Relaxed point defects in ZnSiP2 (Pna21)

Each is one defect in a periodic cell, named by the atoms that it adds and removes. Nearby atoms may have rearranged, and its site needn't be the most stable one. Unless it was free, the lattice is the bulk crystal's, which may come from another functional.

One interstitial P atom (P33Si16Zn16, charge +2, atomic moments summing to 0.5 μB), loosely relaxed in r2SCAN:
65
Lattice="-6.457 -7.5692 6.2021 6.457 -7.5692 6.2021 -6.457 7.5692 6.2021" pbc="T T T"
P 0.56 -2.758 2.352
Si -0.527 -0.944 3.128
P -3.705 -2.843 5.33
P -0.607 -4.751 5.445
P -0.47 -0.876 5.376
P -3.847 0.96 5.433
P 2.613 -6.547 5.465
P -3.85 -6.553 5.668
Si -6.069 -6.6 6.225
Si 0.487 -6.568 6.19
Si 3.716 -4.725 6.162
Si -2.712 -4.613 6.189
Zn -5.896 -2.829 6.182
Zn 0.556 -2.821 6.195
Zn -2.667 -0.925 6.216
Si -5.967 0.958 6.155
Si -2.767 2.768 6.172
Zn -5.934 4.75 6.205
P -2.671 -6.997 7.544
P -2.405 -8.995 8.325
P 0.446 -6.657 8.447
P 3.659 -4.683 8.415
P -5.992 0.912 8.407
P -2.787 2.855 8.445
P -6.157 -6.635 8.466
P -2.732 -4.48 8.46
P -5.844 -2.776 8.54
P 0.584 -2.762 8.548
P 0.669 -10.379 8.559
P 3.834 -8.574 8.565
P -2.622 -0.932 8.575
Si -6.918 -0.937 9.201
Si -3.821 -10.511 9.3
Si 2.778 -10.412 9.28
Si -0.369 -8.554 9.279
Zn 2.655 -6.638 9.282
Zn -0.549 -4.695 9.325
Zn -7.093 -4.642 9.331
Si -3.747 -2.697 9.334
Si -0.494 -0.927 9.295
Zn -3.824 0.952 9.317
Zn -7.028 2.837 9.286
Zn -4.095 -6.209 9.369
P -6.71 -0.886 11.435
P -3.704 -10.45 11.537
P -0.479 -8.456 11.525
P -10.233 -3.012 11.477
P -0.613 -12.325 11.647
P -3.853 -6.54 11.649
P -3.664 -2.871 11.582
P -0.477 -0.881 11.552
P -7.084 -4.773 11.686
P -0.601 -4.773 11.667
Zn -8.764 -1.455 12.148
Zn -2.674 -8.493 12.359
Si -5.979 -6.602 12.412
Si -2.718 -4.731 12.396
Zn -5.85 -2.876 12.408
Zn -2.667 -0.909 12.414
P -2.613 -8.588 14.745
P -5.981 -6.655 14.688
P -2.76 -4.704 14.666
Si -3.744 -10.42 15.426
Zn -3.752 -6.689 15.496
Zn -7.035 -4.707 15.491

One interstitial Zn atom (P32Si16Zn17, charge +2), relaxed in r2SCAN:
65
Lattice="-6.457 -7.5692 6.2021 6.457 -7.5692 6.2021 -6.457 7.5692 6.2021" pbc="T T T"
P 0.619 -2.776 2.359
Si -0.478 -0.943 3.057
P -3.694 -2.93 5.339
P -0.454 -0.86 5.327
P 2.616 -6.574 5.446
P -3.868 1.025 5.445
P -0.66 -4.777 5.477
Si -2.843 -4.853 6.108
Zn 0.703 -2.774 6.131
Zn -2.704 -0.86 6.112
Si -5.996 -6.62 6.196
Si 0.492 -6.61 6.193
Si 3.744 -4.762 6.178
Zn -5.9 -2.827 6.21
Si -5.988 0.964 6.194
Si -2.735 2.831 6.179
Zn -5.878 4.728 6.197
Zn -1.524 -2.894 7.274
P 0.455 -6.669 8.448
P -2.803 -4.671 8.42
P 3.693 -4.7 8.433
P -2.754 2.893 8.435
P -2.599 -8.585 8.547
P -5.981 -6.658 8.454
P -6.016 0.907 8.455
P 0.617 -10.342 8.569
P 3.84 -8.565 8.569
P -5.878 -2.77 8.568
P 0.629 -2.754 8.614
P -2.591 -1.051 8.58
Si -3.708 -10.405 9.263
Si 2.747 -10.399 9.265
Si -0.479 -8.52 9.289
Zn -3.793 -6.716 9.326
Zn 2.655 -6.634 9.285
Zn -7.03 -4.725 9.303
Si -3.789 -2.85 9.338
Si -6.959 -0.935 9.291
Zn -3.836 0.999 9.282
Zn -7.03 2.88 9.287
Zn -0.549 -4.757 9.351
Si -0.453 -0.907 9.351
P -3.621 -10.474 11.528
P -0.448 -8.451 11.546
P -10.14 -2.904 11.534
P -6.918 -0.872 11.546
P -3.709 -2.895 11.579
P -0.483 -0.896 11.589
P -10.353 0.903 11.626
P -0.59 -12.347 11.663
P -3.835 -6.571 11.674
P -7.07 -4.773 11.66
P -0.623 -4.771 11.688
Zn -2.64 -8.502 12.394
Si -5.967 -6.589 12.394
Si -2.752 -4.738 12.396
Zn -5.909 -2.831 12.412
Zn -9.103 -0.971 12.396
Zn -2.687 -0.943 12.41
P -6.012 -6.65 14.654
P -2.774 -4.684 14.655
P -2.619 -8.569 14.751
Si -3.654 -10.419 15.48
Zn -3.808 -6.641 15.468
Zn -7.021 -4.699 15.506

One interstitial Si atom (P32Si17Zn16, charge +4), loosely relaxed in r2SCAN:
65
Lattice="-6.457 -7.5692 6.2021 6.457 -7.5692 6.2021 -6.457 7.5692 6.2021" pbc="T T T"
P 0.656 -2.773 2.348
Si -0.469 -0.959 3.073
P -3.695 -2.959 5.331
P -0.414 -0.913 5.346
P -3.84 -6.597 5.459
P 2.607 -6.611 5.502
P -0.578 -4.814 5.468
P -3.911 1.024 5.48
Zn -5.935 -3.111 6.105
Si -6.106 1.156 6.085
Si -5.962 -6.65 6.189
Si 0.486 -6.65 6.203
Si -2.718 -4.796 6.201
Si 3.664 -4.768 6.205
Zn 0.594 -2.874 6.196
Zn -2.564 -1.042 6.168
Si -2.708 2.829 6.202
Zn -5.871 4.758 6.208
Si -4.878 -0.916 7.112
P -5.953 -6.7 8.441
P -5.958 0.805 8.366
P -2.756 2.884 8.447
P 0.482 -6.671 8.467
P -2.761 -4.716 8.452
P 3.691 -4.688 8.464
P 0.62 -2.801 8.541
P -5.768 -2.694 8.53
P 0.642 -10.4 8.571
P -2.557 -8.584 8.596
P 3.858 -8.589 8.563
P -2.617 -1.015 8.62
Si 2.784 -10.435 9.25
Si -3.674 -10.403 9.294
Si -0.407 -8.549 9.268
Zn -3.755 -6.666 9.301
Zn 2.694 -6.673 9.285
Zn -7.054 -4.831 9.288
Zn -0.557 -4.714 9.253
Si -0.418 -0.948 9.265
Zn -6.992 2.939 9.33
Si -3.639 -2.889 9.357
Si -7.039 -0.947 9.351
Zn -3.725 0.991 9.38
P -0.447 -0.899 11.519
P -0.691 -12.458 11.621
P -3.658 -10.463 11.55
P -0.383 -8.414 11.586
P -7.035 -4.796 11.644
P -0.695 -4.634 11.602
P -10.148 -2.918 11.563
P -3.719 -2.889 11.591
P -6.941 -0.911 11.585
P -3.803 -6.616 11.655
Zn -2.649 -8.551 12.443
Si -5.937 -6.624 12.395
Si -2.792 -4.747 12.386
Zn -5.914 -2.852 12.412
Zn -9.134 -0.961 12.424
Zn -2.634 -0.965 12.406
P -5.977 -6.663 14.638
P -2.721 -4.729 14.644
P -2.662 -8.588 14.78
Si -3.732 -10.425 15.51
Zn -3.796 -6.631 15.514
Zn -7.018 -4.742 15.477

One interstitial Si atom (P32Si17Zn16, charge +2), relaxed in r2SCAN:
65
Lattice="-6.457 -7.5692 6.2021 6.457 -7.5692 6.2021 -6.457 7.5692 6.2021" pbc="T T T"
P 0.604 -2.789 2.331
Si -0.522 -0.975 3.056
P -3.68 -2.896 5.342
P -0.456 -0.905 5.309
P -3.856 -6.577 5.445
P -3.801 0.993 5.443
P 2.613 -6.578 5.459
P -0.613 -4.782 5.451
Si -5.999 -6.61 6.131
Zn 0.573 -2.842 6.147
Si 0.479 -6.614 6.151
Si -2.742 -4.758 6.151
Si 3.705 -4.746 6.165
Zn -5.871 -2.908 6.201
Zn -2.64 -0.954 6.183
Si -5.889 0.937 6.214
Si -2.725 2.829 6.173
Zn -5.829 4.8 6.177
P -6.143 -6.669 8.379
P 0.459 -6.716 8.444
P -2.766 -4.69 8.448
P 3.66 -4.677 8.424
P -2.781 2.875 8.429
P 3.813 -8.59 8.545
P 0.665 -2.695 8.503
P -2.619 -1.011 8.539
P -5.983 0.893 8.456
P -2.61 -8.596 8.568
P -5.848 -2.793 8.554
Si -0.421 -8.644 9.206
Zn -4.011 -6.631 9.179
Zn -0.461 -4.557 9.184
Si -3.731 -10.432 9.272
Si 2.757 -10.425 9.279
Zn 2.685 -6.634 9.291
Zn -7.07 -4.699 9.284
Si -3.718 -2.821 9.286
Si -6.931 -0.953 9.276
Si -0.498 -0.928 9.258
Zn -3.783 0.922 9.295
Zn -7.012 2.842 9.283
Si -1.681 -6.571 10.248
P -3.691 -10.475 11.524
P -0.44 -8.452 11.496
P -10.117 -2.896 11.53
P -3.687 -2.872 11.537
P -6.916 -0.898 11.541
P -0.475 -0.892 11.512
P -0.632 -12.348 11.627
P -3.821 -6.565 11.634
P -7.064 -4.788 11.635
P -0.612 -4.806 11.651
Zn -2.666 -8.566 12.412
Si -6.005 -6.63 12.362
Si -2.773 -4.696 12.411
Zn -5.891 -2.859 12.358
Zn -9.118 -0.921 12.371
Zn -2.661 -0.931 12.389
P -6.003 -6.67 14.619
P -2.756 -4.698 14.655
P -5.808 -2.879 14.718
P -2.597 -8.563 14.756
Si -3.685 -10.391 15.474
Zn -3.805 -6.643 15.48
Zn -7.051 -4.751 15.476

One interstitial Si atom (P32Si17Zn16, charge +3, atomic moments summing to 0.6 μB), loosely relaxed in r2SCAN:
65
Lattice="-6.457 -7.5692 6.2021 6.457 -7.5692 6.2021 -6.457 7.5692 6.2021" pbc="T T T"
P 0.654 -2.786 2.346
Si -0.463 -0.968 3.063
P -3.688 -2.937 5.344
P -0.377 -0.913 5.325
P -3.834 -6.591 5.46
P 2.609 -6.605 5.492
P -0.587 -4.808 5.467
P -3.88 1.016 5.486
Zn -5.946 -3.076 6.116
Si -6.072 1.127 6.092
Si -5.955 -6.65 6.184
Si 0.488 -6.641 6.201
Si -2.723 -4.786 6.199
Si 3.679 -4.767 6.2
Zn 0.604 -2.877 6.198
Zn -2.52 -1.017 6.15
Si -2.708 2.834 6.198
Zn -5.859 4.757 6.2
Si -4.86 -0.941 7.145
P -5.961 -6.7 8.438
P -5.979 0.819 8.385
P -2.755 2.886 8.446
P 0.475 -6.682 8.466
P -2.762 -4.719 8.45
P 3.684 -4.693 8.46
P 0.618 -2.797 8.547
P 0.636 -10.389 8.575
P -2.579 -8.585 8.594
P 3.859 -8.59 8.569
P -5.801 -2.732 8.559
P -2.619 -1.021 8.59
Si -3.682 -10.409 9.296
Si 2.773 -10.426 9.26
Si -0.436 -8.55 9.27
Zn -3.771 -6.663 9.307
Zn 2.681 -6.674 9.289
Zn -7.061 -4.825 9.292
Zn -0.558 -4.72 9.256
Si -3.653 -2.89 9.342
Si -0.432 -0.951 9.277
Zn -7.003 2.92 9.323
Si -7.038 -0.955 9.351
Zn -3.744 0.982 9.359
P -0.45 -0.902 11.532
P -0.673 -12.453 11.625
P -3.656 -10.471 11.553
P -0.413 -8.417 11.578
P -7.039 -4.797 11.646
P -0.671 -4.655 11.612
P -10.133 -2.911 11.559
P -3.708 -2.892 11.582
P -6.934 -0.909 11.587
P -3.806 -6.591 11.664
Zn -2.659 -8.535 12.428
Si -5.934 -6.621 12.387
Si -2.769 -4.739 12.391
Zn -5.903 -2.855 12.41
Zn -9.129 -0.952 12.425
Zn -2.639 -0.96 12.407
P -5.983 -6.673 14.636
P -2.733 -4.718 14.652
P -2.66 -8.59 14.773
Si -3.729 -10.426 15.505
Zn -3.8 -6.634 15.51
Zn -7.018 -4.744 15.474

One interstitial Si atom (P32Si17Zn16, charge +1, atomic moments summing to 0.4 μB), loosely relaxed in r2SCAN:
65
Lattice="-6.457 -7.5692 6.2021 6.457 -7.5692 6.2021 -6.457 7.5692 6.2021" pbc="T T T"
P 0.604 -2.789 2.334
Si -0.511 -0.971 3.066
P -3.682 -2.895 5.337
P -0.453 -0.894 5.32
P -3.852 -6.578 5.447
P 2.651 -6.576 5.408
P -0.603 -4.788 5.438
P -3.805 1.002 5.426
Si -5.996 -6.621 6.142
Si 0.53 -6.615 6.112
Si -2.737 -4.753 6.15
Si 3.712 -4.744 6.157
Zn -5.859 -2.939 6.229
Zn 0.57 -2.84 6.153
Zn -2.638 -0.946 6.174
Si -5.889 0.93 6.206
Si -2.744 2.849 6.158
Zn -5.847 4.792 6.182
P -6.113 -6.673 8.392
P 0.503 -6.683 8.372
P -2.768 -4.697 8.437
P 3.669 -4.669 8.416
P -2.775 2.881 8.413
P 0.623 -10.392 8.519
P 3.825 -8.596 8.549
P 0.636 -2.71 8.515
P -2.623 -1.023 8.532
P -5.986 0.891 8.45
P -2.616 -8.588 8.574
P -5.844 -2.802 8.568
Zn -0.472 -4.633 9.143
Si -0.43 -8.538 9.224
Zn -3.963 -6.64 9.206
Si -3.723 -10.43 9.262
Si 2.734 -10.42 9.274
Zn 2.688 -6.637 9.264
Zn -7.066 -4.711 9.288
Si -3.714 -2.837 9.283
Si -6.935 -0.96 9.267
Si -0.51 -0.931 9.272
Zn -3.767 0.924 9.256
Zn -7.031 2.843 9.276
Si -1.649 -6.635 10.423
P -3.688 -10.475 11.518
P -0.399 -8.498 11.519
P -10.139 -2.877 11.52
P -3.697 -2.88 11.539
P -6.91 -0.891 11.528
P -0.488 -0.899 11.526
P -0.622 -12.356 11.629
P -3.839 -6.575 11.626
P -7.093 -4.776 11.64
P -0.619 -4.809 11.653
Zn -2.669 -8.556 12.403
Si -6.033 -6.601 12.399
Si -2.786 -4.717 12.404
Zn -5.9 -2.858 12.364
Zn -9.11 -0.919 12.379
Zn -2.675 -0.935 12.393
P -6.026 -6.667 14.648
P -2.605 -8.563 14.749
P -2.778 -4.693 14.653
Si -3.706 -10.389 15.462
Zn -3.82 -6.644 15.48
Zn -7.04 -4.717 15.473

P in place of one Zn atom (P33Si16Zn15, charge +3), relaxed in r2SCAN:
64
Lattice="-6.457 -7.5692 6.2021 6.457 -7.5692 6.2021 -6.457 7.5692 6.2021" pbc="T T T"
P 0.607 -2.783 2.38
Si -0.479 -0.944 3.085
P -3.678 -2.892 5.304
P -0.471 -0.834 5.346
P 2.63 -6.55 5.439
P -3.834 -6.591 5.469
P -0.621 -4.85 5.458
P -3.799 1.035 5.467
Zn -5.877 -2.859 6.135
Si -5.976 -6.63 6.183
Si 0.546 -6.61 6.233
Si -2.755 -4.752 6.174
Si 3.727 -4.719 6.183
Zn 0.567 -2.845 6.187
Zn -2.67 -0.934 6.199
Si -5.957 0.975 6.165
Si -2.768 2.903 6.217
Zn -5.903 4.73 6.225
P -2.778 -4.673 8.447
P -6.001 0.885 8.44
P -6.006 -6.67 8.451
P 0.476 -6.656 8.468
P 3.687 -4.68 8.45
P -5.851 -2.803 8.51
P 0.601 -2.79 8.548
P -2.788 2.911 8.458
P -2.647 -8.556 8.563
P 3.846 -8.55 8.561
P -2.629 -0.996 8.575
Si 2.822 -10.404 9.243
Si -0.532 -8.466 9.24
Zn -7.02 -4.704 9.241
Si -3.746 -2.822 9.224
Si -6.935 -0.992 9.216
Si -3.726 -10.387 9.309
Zn -3.812 -6.61 9.288
Zn 2.676 -6.622 9.315
Zn -0.58 -4.702 9.288
Si -0.493 -0.975 9.282
Zn -3.808 0.941 9.279
Zn -7.005 2.838 9.301
P -0.414 -8.463 11.499
P -10.171 -2.874 11.534
P -0.479 -0.912 11.546
P -0.599 -12.358 11.64
P -3.686 -10.445 11.563
P -3.761 -2.881 11.584
P -6.887 -0.97 11.568
P -3.803 -6.585 11.655
P -0.624 -4.756 11.652
P -7.004 -4.715 11.665
Zn -2.607 -8.527 12.401
Si -5.889 -6.633 12.43
Si -2.734 -4.788 12.427
P -5.868 -2.842 12.378
Zn -9.162 -0.967 12.425
Zn -2.663 -0.867 12.42
P -5.985 -6.692 14.669
P -2.757 -4.707 14.662
P -5.84 -2.794 14.675
P -2.616 -8.571 14.78
Si -3.728 -10.407 15.471
Zn -3.793 -6.641 15.523
Zn -7.066 -4.791 15.484

Zn in place of one P atom (P31Si16Zn17, charge +3), loosely relaxed in r2SCAN:
64
Lattice="-6.457 -7.5692 6.2021 6.457 -7.5692 6.2021 -6.457 7.5692 6.2021" pbc="T T T"
P 0.627 -2.786 2.348
Si -0.477 -0.962 3.097
P -0.445 -0.887 5.349
P -3.622 -2.878 5.354
P -3.823 -6.575 5.455
P 2.631 -6.567 5.462
P -0.586 -4.771 5.452
P -3.826 1.012 5.464
Zn -5.88 -2.881 5.79
Si -5.948 -6.645 6.18
Si 0.506 -6.594 6.185
Si -2.708 -4.758 6.163
Si 3.695 -4.722 6.168
Zn 0.578 -2.834 6.194
Zn -2.637 -0.908 6.19
Si -5.962 0.967 6.173
Si -2.747 2.846 6.195
Zn -5.889 4.719 6.198
P -5.944 -6.695 8.442
P 0.472 -6.655 8.446
P -2.72 -4.754 8.425
P 3.641 -4.622 8.425
P -5.998 0.896 8.44
P -2.622 -0.993 8.545
P -2.764 2.876 8.456
P 0.636 -10.339 8.552
P -2.614 -8.578 8.566
P 3.853 -8.538 8.557
P 0.58 -2.781 8.554
Zn -5.899 -2.79 8.666
Si -3.701 -10.408 9.288
Si 2.774 -10.377 9.274
Si -0.478 -8.51 9.269
Zn -3.759 -6.655 9.327
Zn 2.665 -6.617 9.31
Zn -0.52 -4.721 9.327
Si -3.48 -2.894 9.304
Si -0.474 -0.94 9.297
Si -7.162 -0.748 9.338
Zn -3.796 0.941 9.316
Zn -7.018 2.882 9.306
Zn -7.255 -5.064 9.397
P -3.686 -10.451 11.541
P -3.645 -2.883 11.532
P -6.931 -0.868 11.55
P -0.45 -0.903 11.549
P -0.478 -8.44 11.551
P -10.146 -2.878 11.568
P -0.614 -12.388 11.695
P -3.831 -6.563 11.667
P -7.053 -4.764 11.674
P -0.609 -4.776 11.67
Zn -2.682 -8.502 12.37
Si -5.953 -6.619 12.381
Si -2.738 -4.748 12.399
Zn -5.867 -2.82 12.381
Zn -9.135 -0.947 12.425
Zn -2.643 -0.912 12.405
P -6.02 -6.666 14.643
P -2.746 -8.54 14.729
P -2.757 -4.677 14.653
Si -3.768 -10.373 15.528
Zn -3.847 -6.554 15.521
Zn -7.012 -4.69 15.491

Zn in place of one P atom (P31Si16Zn17, charge -1), relaxed in r2SCAN:
64
Lattice="-6.457 -7.5692 6.2021 6.457 -7.5692 6.2021 -6.457 7.5692 6.2021" pbc="T T T"
P 0.587 -2.811 2.374
Si -0.556 -1.004 3.154
P -3.704 -2.903 5.34
P -3.833 -6.563 5.412
P -0.492 -0.964 5.408
P 2.631 -6.576 5.473
P -0.613 -4.798 5.451
P -3.844 1.004 5.452
Si -5.99 -6.603 6.099
Si 0.494 -6.615 6.182
Si -2.749 -4.748 6.164
Si 3.759 -4.747 6.17
Zn -5.907 -2.862 6.171
Zn 0.581 -2.887 6.21
Zn -2.689 -0.948 6.203
Si -5.974 0.965 6.177
Si -2.743 2.829 6.185
Zn -5.884 4.753 6.2
Zn -6.098 -6.724 8.373
P 0.466 -6.677 8.445
P -2.72 -4.612 8.43
P -6.001 0.913 8.441
P -2.811 2.925 8.437
P 0.534 -10.348 8.547
P 3.861 -4.743 8.451
P -5.804 -2.714 8.538
P 3.797 -8.629 8.58
P -2.731 -8.464 8.586
P 0.682 -2.85 8.553
P -2.601 -0.971 8.557
Si -0.458 -1.01 9.248
Si -3.754 -10.369 9.284
Si 2.664 -10.416 9.285
Si -0.552 -8.49 9.269
Zn 2.691 -6.652 9.275
Zn -0.546 -4.727 9.308
Si -3.683 -2.786 9.271
Si -6.929 -0.926 9.284
Zn -3.795 0.965 9.308
Zn -7.044 2.846 9.292
Zn -3.898 -6.383 9.392
Zn -6.795 -4.625 9.407
P -0.452 -8.452 11.533
P -10.119 -2.897 11.547
P -3.684 -2.892 11.538
P -6.916 -0.889 11.548
P -0.446 -0.9 11.471
P -0.617 -12.332 11.567
P -3.684 -10.472 11.553
P -3.83 -6.578 11.711
P -7.061 -4.8 11.714
P -0.618 -4.775 11.672
Zn -2.644 -8.529 12.394
Si -5.979 -6.665 12.391
Si -2.752 -4.736 12.396
Zn -5.88 -2.84 12.391
Zn -2.615 -0.957 12.41
Zn -9.131 -0.91 12.408
P -5.997 -6.702 14.646
P -2.803 -4.673 14.651
P -2.592 -8.602 14.76
Zn -7.07 -4.736 15.437
Si -3.626 -10.465 15.486
Zn -3.783 -6.65 15.469

Zn in place of one P atom (P31Si16Zn17, charge -3), relaxed in r2SCAN:
64
Lattice="-6.457 -7.5692 6.2021 6.457 -7.5692 6.2021 -6.457 7.5692 6.2021" pbc="T T T"
P 0.597 -2.801 2.381
Si -0.462 -0.919 3.117
P -3.694 -2.916 5.346
P -3.829 -6.559 5.391
P -0.479 -0.934 5.383
P 2.636 -6.569 5.485
P -0.602 -4.79 5.472
P -3.838 1.01 5.459
Si -5.965 -6.585 6.185
Si 0.5 -6.621 6.192
Si -2.745 -4.764 6.182
Si 3.769 -4.734 6.201
Zn -5.905 -2.87 6.191
Zn 0.581 -2.849 6.22
Zn -2.673 -0.951 6.197
Si -5.973 0.965 6.176
Si -2.734 2.843 6.18
Zn -5.888 4.776 6.205
Zn -6.082 -6.62 8.418
P -6.034 0.915 8.435
P -2.826 2.898 8.436
P 0.6 -10.408 8.547
P 0.477 -6.693 8.456
P -2.759 -4.678 8.454
P 3.776 -4.685 8.476
P 3.846 -8.625 8.609
P -2.629 -8.531 8.588
P 0.619 -2.777 8.567
P -5.833 -2.741 8.562
P -2.659 -0.984 8.56
Si -3.737 -10.379 9.275
Si 2.698 -10.428 9.283
Si -0.484 -8.556 9.26
Zn -3.911 -6.605 9.31
Zn 2.717 -6.649 9.275
Zn -6.957 -4.666 9.33
Zn -0.565 -4.72 9.282
Si -3.712 -2.831 9.273
Si -0.518 -0.972 9.26
Si -6.929 -0.945 9.276
Zn -3.834 0.947 9.316
Zn -7.021 2.86 9.307
P -0.438 -8.456 11.528
P -10.133 -2.884 11.536
P -3.666 -2.89 11.543
P -6.911 -0.893 11.542
P -0.444 -0.861 11.487
P -0.611 -12.339 11.572
P -3.681 -10.471 11.55
P -3.816 -6.565 11.674
P -7.076 -4.782 11.672
P -0.607 -4.77 11.66
Zn -2.644 -8.511 12.385
Si -5.969 -6.634 12.367
Si -2.735 -4.745 12.397
Zn -5.872 -2.858 12.385
Zn -9.135 -0.904 12.413
Zn -2.601 -0.94 12.441
P -6.008 -6.69 14.631
P -2.763 -4.666 14.645
P -2.603 -8.595 14.753
Zn -7.086 -4.739 15.445
Si -3.714 -10.425 15.47
Zn -3.777 -6.636 15.458

Zn in place of one P atom (P31Si16Zn17, charge -2, atomic moments summing to 0.4 μB), relaxed in r2SCAN:
64
Lattice="-6.457 -7.5692 6.2021 6.457 -7.5692 6.2021 -6.457 7.5692 6.2021" pbc="T T T"
P 0.595 -2.814 2.381
Si -0.51 -0.97 3.132
P -3.7 -2.907 5.341
P -3.831 -6.561 5.402
P -0.485 -0.951 5.393
P 2.635 -6.571 5.479
P -0.608 -4.795 5.462
P -3.84 1.007 5.453
Si -5.975 -6.595 6.148
Si 0.498 -6.617 6.188
Si -2.749 -4.754 6.171
Si 3.763 -4.738 6.187
Zn -5.907 -2.868 6.18
Zn 0.581 -2.87 6.213
Zn -2.68 -0.949 6.199
Si -5.972 0.965 6.176
Si -2.74 2.838 6.184
Zn -5.887 4.764 6.205
Zn -6.094 -6.681 8.397
P -2.737 -4.637 8.439
P -6.015 0.91 8.438
P -2.817 2.913 8.437
P 0.573 -10.378 8.545
P 0.47 -6.69 8.451
P 3.816 -4.705 8.464
P 3.82 -8.626 8.597
P -2.678 -8.491 8.592
P 0.645 -2.813 8.558
P -5.825 -2.733 8.551
P -2.63 -0.976 8.558
Si -3.74 -10.37 9.28
Si 2.685 -10.423 9.282
Si -0.521 -8.531 9.263
Zn 2.704 -6.645 9.272
Zn -0.554 -4.727 9.293
Si -3.702 -2.805 9.268
Si -0.489 -0.989 9.252
Si -6.928 -0.937 9.281
Zn -3.812 0.959 9.312
Zn -7.031 2.845 9.301
Zn -3.921 -6.467 9.353
Zn -6.867 -4.662 9.369
P -0.444 -8.454 11.53
P -10.128 -2.89 11.543
P -3.672 -2.889 11.537
P -6.913 -0.89 11.548
P -0.443 -0.878 11.478
P -0.614 -12.34 11.569
P -3.682 -10.469 11.552
P -3.824 -6.569 11.695
P -7.07 -4.79 11.698
P -0.613 -4.773 11.665
Zn -2.642 -8.518 12.389
Si -5.976 -6.65 12.378
Si -2.744 -4.738 12.396
Zn -5.874 -2.847 12.386
Zn -9.133 -0.909 12.416
Zn -2.607 -0.948 12.427
P -6.002 -6.695 14.637
P -2.782 -4.675 14.649
P -2.595 -8.601 14.757
Zn -7.076 -4.736 15.44
Si -3.677 -10.444 15.478
Zn -3.78 -6.647 15.465

Zn in place of one Si atom (P32Si15Zn17, charge -2), relaxed in r2SCAN:
64
Lattice="-6.457 -7.5692 6.2021 6.457 -7.5692 6.2021 -6.457 7.5692 6.2021" pbc="T T T"
P 0.614 -2.79 2.35
Si -0.514 -0.989 3.11
P -3.697 -2.905 5.337
P -0.476 -0.945 5.302
P 2.61 -6.558 5.449
P -3.837 -6.567 5.489
P -0.613 -4.792 5.458
P -3.822 1.022 5.472
Si -5.98 -6.623 6.215
Si 0.483 -6.611 6.172
Si -2.741 -4.735 6.183
Si 3.706 -4.727 6.184
Zn -5.882 -2.856 6.192
Zn 0.55 -2.826 6.168
Zn -2.623 -0.948 6.169
Si -5.951 0.964 6.164
Si -2.722 2.889 6.151
Zn -5.89 4.742 6.202
P 0.451 -6.681 8.437
P -2.775 -4.668 8.441
P 3.662 -4.671 8.44
P -6.006 0.891 8.433
P -2.774 2.902 8.431
P 3.818 -8.581 8.547
P -6.014 -6.693 8.473
P 0.601 -10.371 8.556
P -2.615 -8.576 8.553
P -5.844 -2.791 8.554
P 0.6 -2.759 8.555
P -2.608 -1.005 8.56
Si -3.717 -10.406 9.285
Si 2.733 -10.415 9.272
Si -0.483 -8.536 9.273
Zn -3.783 -6.623 9.332
Zn 2.657 -6.635 9.307
Zn -7.057 -4.718 9.327
Zn -0.562 -4.708 9.29
Si -3.716 -2.823 9.287
Si -6.942 -0.958 9.272
Si -0.477 -0.913 9.324
Zn -3.793 0.938 9.27
Zn -7.037 2.848 9.286
P -0.417 -8.465 11.532
P -10.182 -2.854 11.537
P -3.687 -2.914 11.546
P -6.899 -0.883 11.535
P -3.676 -10.447 11.552
P -7.113 -4.729 11.646
P -0.489 -0.896 11.581
P -0.624 -12.354 11.686
P -3.766 -6.566 11.655
P -0.571 -4.763 11.659
Zn -2.629 -8.464 12.378
Zn -5.969 -6.607 12.4
Si -2.713 -4.778 12.35
Zn -5.92 -2.869 12.377
Zn -2.692 -0.95 12.393
Zn -9.102 -0.94 12.387
P -2.778 -4.689 14.633
P -6.004 -6.682 14.721
P -2.613 -8.566 14.761
Si -3.733 -10.387 15.479
Zn -3.833 -6.634 15.523
Zn -7.029 -4.764 15.521

Zn in place of one Si atom (P32Si15Zn17, charge -1, atomic moments summing to 0.6 μB), relaxed in r2SCAN:
64
Lattice="-6.457 -7.5692 6.2021 6.457 -7.5692 6.2021 -6.457 7.5692 6.2021" pbc="T T T"
P 0.616 -2.798 2.346
Si -0.507 -0.988 3.096
P -3.7 -2.901 5.337
P -0.471 -0.948 5.295
P 2.614 -6.56 5.449
P -3.843 -6.569 5.483
P -0.618 -4.797 5.453
P -3.817 1.001 5.466
Si -5.982 -6.622 6.21
Si 0.484 -6.618 6.177
Si -2.749 -4.739 6.183
Si 3.702 -4.727 6.186
Zn -5.893 -2.848 6.196
Zn 0.536 -2.848 6.177
Zn -2.63 -0.964 6.184
Si -5.953 0.957 6.172
Si -2.721 2.854 6.168
Zn -5.884 4.732 6.202
P 0.454 -6.676 8.44
P -2.773 -4.665 8.439
P 3.668 -4.675 8.442
P -6.006 0.892 8.436
P -2.767 2.896 8.441
P 3.823 -8.575 8.547
P -6.013 -6.69 8.467
P 0.6 -10.362 8.557
P -2.622 -8.572 8.557
P -5.844 -2.782 8.554
P 0.602 -2.762 8.557
P -2.608 -0.997 8.562
Si -3.717 -10.406 9.285
Si 2.735 -10.405 9.273
Si -0.488 -8.526 9.274
Zn -3.784 -6.613 9.311
Zn 2.658 -6.634 9.303
Zn -7.046 -4.716 9.31
Zn -0.563 -4.707 9.286
Si -3.712 -2.819 9.283
Si -6.948 -0.952 9.274
Si -0.476 -0.915 9.327
Zn -3.795 0.941 9.277
Zn -7.034 2.847 9.287
P -0.438 -8.46 11.536
P -10.157 -2.876 11.539
P -3.689 -2.899 11.544
P -6.908 -0.886 11.539
P -3.691 -10.444 11.552
P -3.755 -6.554 11.632
P -7.095 -4.72 11.632
P -0.476 -0.903 11.582
P -0.623 -12.348 11.685
P -0.567 -4.768 11.654
Zn -2.649 -8.482 12.392
Zn -5.971 -6.639 12.407
Si -2.717 -4.757 12.36
Zn -5.915 -2.859 12.384
Zn -9.114 -0.941 12.392
Zn -2.681 -0.948 12.395
P -2.775 -4.679 14.634
P -6.012 -6.678 14.713
P -2.625 -8.56 14.764
Si -3.727 -10.392 15.479
Zn -3.829 -6.616 15.519
Zn -7.019 -4.748 15.526
